Relaxed surfaces of Zr2NiP2 (P63/mmc)

Miller indices refer to the conventional cell with roughly a = 3.8 Å, c = 13.1 Å. A slab's termination, or an adsorbate's site, needn't be the most stable one. Unless it was free, the lattice is the bulk crystal's, which may come from another functional.

A (10-14) slab (10 Ni, 20 P and 20 Zr atoms), relaxed in r2SCAN:
50
Lattice="3.7528 0 0 0 18.499 0 0 0 25.7903" pbc="T T F"
P 0 5.544 7.587
Zr 0 2.631 8.03
P 0 9.334 8.045
P 0 0.07 8.125
Ni 1.876 4.576 8.12
Zr 1.876 7.471 8.133
Ni 1.876 14.087 8.464
Zr 1.876 11.084 8.67
P 0 13.148 8.847
Zr 0 16.074 8.865
P 1.876 3.223 9.844
Zr 1.876 0.418 10.019
Zr 0 5.31 10.303
P 1.876 7.097 10.603
Ni 0 11.762 10.603
P 1.876 16.357 10.568
Ni 0 2.5 10.654
Zr 0 8.928 10.769
Zr 1.876 13.78 11.068
P 1.876 10.939 11.337
P 0 0.911 12.123
Zr 0 16.624 12.359
Zr 1.876 3.011 12.665
Ni 1.876 9.384 12.838
P 0 4.795 12.895
P 0 14.045 12.895
Ni 1.876 0.206 12.952
Zr 1.876 6.579 13.125
Zr 0 11.466 13.431
P 0 8.68 13.667
P 1.876 17.151 14.453
Zr 1.876 14.31 14.722
Zr 0 0.663 15.022
Ni 0 7.091 15.137
P 1.876 2.494 15.187
P 1.876 11.732 15.222
Ni 0 16.328 15.188
Zr 0 4.281 15.487
Zr 1.876 9.173 15.771
P 1.876 6.368 15.946
Zr 0 12.016 16.926
P 0 14.942 16.943
Zr 1.876 17.006 17.12
Ni 1.876 14.003 17.327
P 0 0.256 17.745
Zr 1.876 2.12 17.657
Ni 1.876 5.014 17.671
P 0 9.521 17.666
Zr 0 6.96 17.76
P 0 4.047 18.203

A (10-12) slab (8 Ni, 16 P and 16 Zr atoms), relaxed in r2SCAN:
40
Lattice="3.7528 0 0 0 14.6786 0 0 0 26.9695" pbc="T T F"
Ni 1.876 1.505 7.782
Zr 0 3.375 7.793
P 0 0.826 8.566
P 1.876 4.653 8.989
P 0 11.712 8.962
Zr 1.876 13.526 9.049
P 0 8.05 9.626
Zr 1.876 9.997 9.605
Zr 1.876 2.224 10.338
Ni 1.876 7.301 10.418
Ni 0 0.123 10.665
Zr 0 5.251 10.717
P 1.876 14.257 11.608
Zr 0 12.169 11.688
P 0 2.961 11.998
P 1.876 10.382 12.089
Zr 0 8.568 12.282
P 1.876 6.437 12.435
Zr 0 0.751 13.419
Ni 0 6.019 13.443
Ni 1.876 13.264 13.527
Zr 1.876 3.853 13.55
P 0 12.846 14.535
Zr 1.876 10.715 14.688
P 0 8.901 14.88
P 1.876 1.644 14.971
Zr 1.876 7.114 15.282
P 0 5.026 15.361
Ni 1.876 4.481 16.305
Zr 1.876 14.031 16.253
Zr 0 2.38 16.631
Ni 0 11.982 16.551
P 1.876 11.233 17.344
Zr 0 9.286 17.364
Zr 0 5.757 17.92
P 1.876 7.571 18.007
P 0 14.63 17.98
P 1.876 3.778 18.403
Zr 1.876 1.229 19.176
Ni 0 3.1 19.188

A (10-13) slab (16 Ni, 32 P and 32 Zr atoms), relaxed in r2SCAN:
80
Lattice="7.5056 0 0 1.8764 16.3791 0 0 0 25.4458" pbc="T T F"
P 7.507 5.104 7.434
Ni 5.625 0.749 8.316
Ni 1.88 0.751 8.317
Zr 3.754 2.572 8.471
Zr 7.506 2.778 8.45
P 1.885 8.7 8.642
P 5.62 8.7 8.647
P 1.877 12.462 8.635
P 5.628 12.476 8.633
Zr 7.501 10.665 8.94
P 1.876 16.297 8.876
Zr 3.756 10.65 8.961
Zr 3.74 14.25 9.028
Zr 7.518 14.252 9.032
P 5.629 16.326 8.961
Zr 1.715 5.868 9.239
Zr 5.791 5.868 9.235
Ni 3.752 7.805 9.275
Ni 7.506 7.971 9.442
P 1.899 3.374 10.049
P 5.607 3.374 10.05
Ni 1.877 15.208 10.835
Ni 5.629 15.177 10.841
Zr 1.894 0.897 10.972
Zr 5.612 0.897 10.973
P 3.753 6.64 11.099
P 7.505 6.64 11.176
Zr 1.896 8.779 11.378
Zr 5.61 8.779 11.391
Zr 1.87 12.419 11.391
Zr 5.636 12.423 11.396
P 3.753 10.6 11.472
P 7.506 10.587 11.456
P 3.747 14.489 11.685
P 7.511 14.492 11.689
Zr 3.752 3.878 11.792
Zr 7.507 3.862 11.788
Ni 1.894 6.035 12.035
Ni 5.612 6.021 12.023
P 3.753 1.434 12.737
P 7.506 1.403 12.709
Ni 3.735 13.181 13.411
Ni 7.523 13.195 13.423
Zr 1.878 15.337 13.654
Zr 5.628 15.354 13.658
P 1.882 4.727 13.761
P 5.623 4.724 13.757
Zr 7.499 6.792 14.049
P 1.876 8.616 13.974
P 5.629 8.628 13.989
Zr 3.76 6.797 14.055
Zr 3.733 10.436 14.067
Zr 7.525 10.437 14.055
P 1.876 12.575 14.346
P 5.629 12.576 14.27
Zr 1.859 1.939 14.474
Zr 5.647 1.94 14.473
Ni 3.752 4.007 14.611
Ni 7.506 4.038 14.605
P 3.73 15.841 15.397
P 7.528 15.841 15.396
Ni 5.629 11.244 16.004
Ni 1.877 11.41 16.171
Zr 3.914 13.348 16.207
Zr 7.344 13.347 16.211
Zr 1.889 4.965 16.418
Zr 5.617 4.963 16.414
P 7.506 2.889 16.485
Zr 1.874 8.565 16.485
Zr 5.633 8.55 16.505
P 3.753 2.919 16.569
P 7.507 6.74 16.813
P 3.752 6.753 16.811
P 3.744 10.515 16.804
P 7.515 10.516 16.799
Zr 3.753 0.059 16.996
Zr 7.505 0.264 16.975
Ni 1.872 2.085 17.129
Ni 5.633 2.087 17.13
P 5.628 14.111 18.012

A (10-10) slab (16 Ni, 32 P and 32 Zr atoms), relaxed in r2SCAN:
80
Lattice="7.5056 0 0 0 13.1609 0 0 0 29.0834" pbc="T T F"
P 1.883 3.27 7.591
P 5.636 3.295 7.591
Zr 3.793 1.595 8.72
Zr 7.478 1.595 8.72
Zr 0.041 4.971 8.72
Zr 3.725 4.97 8.72
P 1.883 6.843 9.41
P 5.636 12.884 9.41
P 5.636 6.616 9.462
P 1.883 13.111 9.462
Ni 1.881 9.181 9.649
Ni 5.634 10.545 9.649
Ni 1.883 3.299 9.792
Ni 5.635 3.266 9.792
P 0.006 3.283 10.837
P 3.759 3.282 10.837
Zr 3.887 7.983 10.75
Zr 7.385 7.98 10.753
Zr 0.134 11.743 10.75
Zr 3.632 11.746 10.753
P 5.636 9.844 11.719
P 1.883 9.882 11.719
Zr 1.884 1.443 11.814
Zr 5.634 1.389 11.768
Zr 5.637 5.123 11.814
Zr 1.881 5.176 11.768
Ni 0.006 9.863 12.826
Ni 3.759 9.863 12.826
P 0.007 0.006 12.894
P 3.758 0.009 12.899
P 0.006 6.556 12.899
P 3.76 6.559 12.894
Ni 0.006 3.278 12.964
Ni 3.759 3.288 12.964
Zr 1.882 8.034 13.931
Zr 5.637 8.031 13.938
Zr 1.884 11.695 13.938
Zr 5.634 11.692 13.931
P 1.883 3.29 14.021
P 5.635 3.275 14.021
P 0.006 9.856 15.008
P 3.759 9.87 15.008
Zr 0.004 1.451 15.092
Zr 3.76 1.454 15.098
Zr 0.007 5.112 15.098
Zr 3.757 5.115 15.092
P 1.883 6.59 16.13
P 5.634 6.586 16.135
Ni 1.882 9.868 16.065
Ni 5.635 9.858 16.065
P 1.882 13.14 16.135
P 5.636 13.136 16.13
Ni 1.882 3.283 16.203
Ni 5.635 3.283 16.203
Zr 3.758 8.023 17.215
Zr 0.005 11.703 17.215
P 0.006 3.264 17.311
P 3.759 3.301 17.311
Zr 0.007 7.969 17.261
Zr 3.76 11.757 17.261
P 1.883 9.863 18.192
P 5.635 9.864 18.192
Zr 1.755 1.403 18.279
Zr 5.762 1.4 18.276
Zr 2.009 5.166 18.276
Zr 5.508 5.162 18.279
Ni 0.006 9.846 19.237
Ni 3.759 9.88 19.237
Ni 3.761 2.601 19.381
Ni 0.008 3.964 19.381
P 0.006 0.035 19.567
P 3.759 0.262 19.619
P 0.006 6.303 19.619
P 3.759 6.53 19.567
Zr 1.848 8.175 20.309
Zr 5.669 8.176 20.309
Zr 1.916 11.551 20.309
Zr 5.601 11.551 20.309
P 0.006 9.876 21.438
P 3.758 9.851 21.438

A (11-28) slab (18 Ni, 36 P and 36 Zr atoms), relaxed in r2SCAN:
90
Lattice="6.5 0 0 0 19.9636 0 0 0 25.1884" pbc="T T F"
P 3.311 3.08 7.477
P 3.189 13.062 7.477
P 1.203 8.065 7.648
P 5.297 18.047 7.648
Zr 2.386 5.496 7.818
Zr 4.114 15.478 7.818
Zr 4.426 0.762 7.865
Zr 2.074 10.744 7.865
Ni 3.301 8.375 8.255
Ni 3.199 18.357 8.255
P 0.079 1.636 8.706
P 6.421 11.618 8.706
Ni 0.095 6.476 8.753
P 4.445 6.577 8.824
Ni 6.405 16.458 8.753
P 2.055 16.559 8.824
Zr 5.355 3.938 8.911
Zr 1.145 13.92 8.911
Zr 5.677 9.152 9.021
Zr 0.823 19.134 9.021
P 3.193 0.046 9.942
Zr 2.197 2.545 9.937
P 3.307 10.028 9.942
Zr 4.303 12.527 9.937
P 1.107 5.114 10.137
P 5.393 15.096 10.137
Ni 3.299 5.245 10.273
Ni 3.201 15.227 10.273
Zr 2.075 7.71 10.377
Zr 4.425 17.692 10.377
Zr 5.381 1.142 11.145
Zr 1.119 11.123 11.145
Ni 0.024 3.734 11.411
P 4.351 3.697 11.383
P 6.487 8.764 11.394
P 2.149 13.678 11.383
Ni 6.476 13.715 11.411
P 0.013 18.746 11.394
Zr 5.479 6.357 11.494
Zr 1.021 16.339 11.494
Zr 4.287 9.685 12.349
Zr 2.213 19.667 12.349
P 1.095 2.274 12.594
Ni 3.264 2.274 12.594
P 3.25 7.265 12.594
Ni 3.236 12.256 12.594
P 5.405 12.256 12.594
P 3.25 17.247 12.594
Zr 2.213 4.846 12.84
Zr 4.287 14.828 12.84
Zr 1.021 8.173 13.694
Zr 5.479 18.155 13.694
Ni 0.024 0.815 13.778
P 4.351 0.852 13.806
P 0.013 5.767 13.794
P 2.149 10.834 13.806
Ni 6.476 10.797 13.778
P 6.487 15.748 13.794
Zr 5.381 3.407 14.044
Zr 1.119 13.389 14.044
Zr 4.425 6.821 14.811
Zr 2.075 16.802 14.811
Ni 3.201 9.285 14.916
Ni 3.299 19.267 14.916
P 5.393 9.417 15.052
P 1.107 19.398 15.052
P 3.193 4.503 15.246
P 3.307 14.484 15.246
Zr 2.197 2.004 15.252
Zr 4.303 11.986 15.252
Zr 0.823 5.378 16.168
Zr 5.677 15.36 16.168
Zr 5.355 0.611 16.277
Zr 1.145 10.593 16.277
P 2.055 7.954 16.364
Ni 6.405 8.055 16.436
P 4.445 17.935 16.364
Ni 0.095 18.036 16.436
P 0.079 2.913 16.482
P 6.421 12.895 16.482
Ni 3.199 6.155 16.933
Ni 3.301 16.137 16.933
Zr 4.426 3.787 17.323
Zr 2.074 13.768 17.323
Zr 4.114 9.035 17.371
Zr 2.386 19.016 17.371
P 5.297 6.466 17.541
P 1.203 16.448 17.541
P 3.311 1.469 17.712
P 3.189 11.45 17.712
